Relaxed surfaces of W2Ti2C3 (R-3m)

Miller indices refer to the conventional cell with roughly a = 3.0 Å, c = 29.4 Å. A slab's termination, or an adsorbate's site, needn't be the most stable one. Unless it was free, the lattice is the bulk crystal's, which may come from another functional.

A (0001) slab (3 C, 2 Ti and 2 W atoms), relaxed in RPBE:
7
Lattice="3.0473 0 0 -1.5236 2.639 0 0 0 22.2656" pbc="T T F"
W 0 0 7.375
C 0 1.759 8.549
Ti 1.524 0.88 9.875
C 0 0 11.133
Ti 0 1.759 12.391
C 1.524 0.88 13.717
W 0 0 14.89

A (0001) slab with CO added as an adsorbate (10 C, 1 O, 6 Ti and 6 W atoms), relaxed in RPBE with the first 12 atoms held:
23
Lattice="0 5.278 0 -4.5709 2.639 0 0 0 22.2656" pbc="T T F"
W 0 0 6.125
W -1.524 2.639 6.125
W -3.047 5.278 6.125
C -3.047 1.759 7.299
C 0 1.759 7.299
C -1.524 4.398 7.299
Ti -1.524 0.88 8.625
Ti -3.047 3.519 8.625
Ti 0 3.519 8.625
C 0 0 9.883
C -1.524 2.639 9.883
C -3.047 5.278 9.883
Ti -3.049 1.761 11.144
Ti 0 1.757 11.144
Ti -1.522 4.4 11.144
C -1.536 0.888 12.458
C -3.035 3.527 12.458
C 0 3.506 12.459
W -1.523 2.641 13.625
W -3.048 5.28 13.625
W 0 0.004 13.677
C 0 0.023 15.712
O 0 0.038 16.876

A (0001) slab with CO added as an adsorbate (10 C, 1 O, 6 Ti and 6 W atoms), relaxed in RPBE with the first 12 atoms held:
23
Lattice="0 5.278 0 -4.5709 2.639 0 0 0 22.2656" pbc="T T F"
W 0 0 6.125
W -1.524 2.639 6.125
W -3.047 5.278 6.125
C -3.047 1.759 7.299
C 0 1.759 7.299
C -1.524 4.398 7.299
Ti -1.524 0.88 8.625
Ti -3.047 3.519 8.625
Ti 0 3.519 8.625
C 0 0 9.883
C -1.524 2.639 9.883
C -3.047 5.278 9.883
Ti -3.043 1.761 11.149
Ti -0.002 1.753 11.146
Ti -1.521 4.393 11.149
C -4.56 6.171 12.433
C -3.059 3.54 12.462
C -1.516 6.143 12.457
W -3.037 5.299 13.619
W -0.02 0.015 13.663
W -1.499 2.709 13.676
C -0.963 3.797 15.283
O -0.516 4.6 16.076
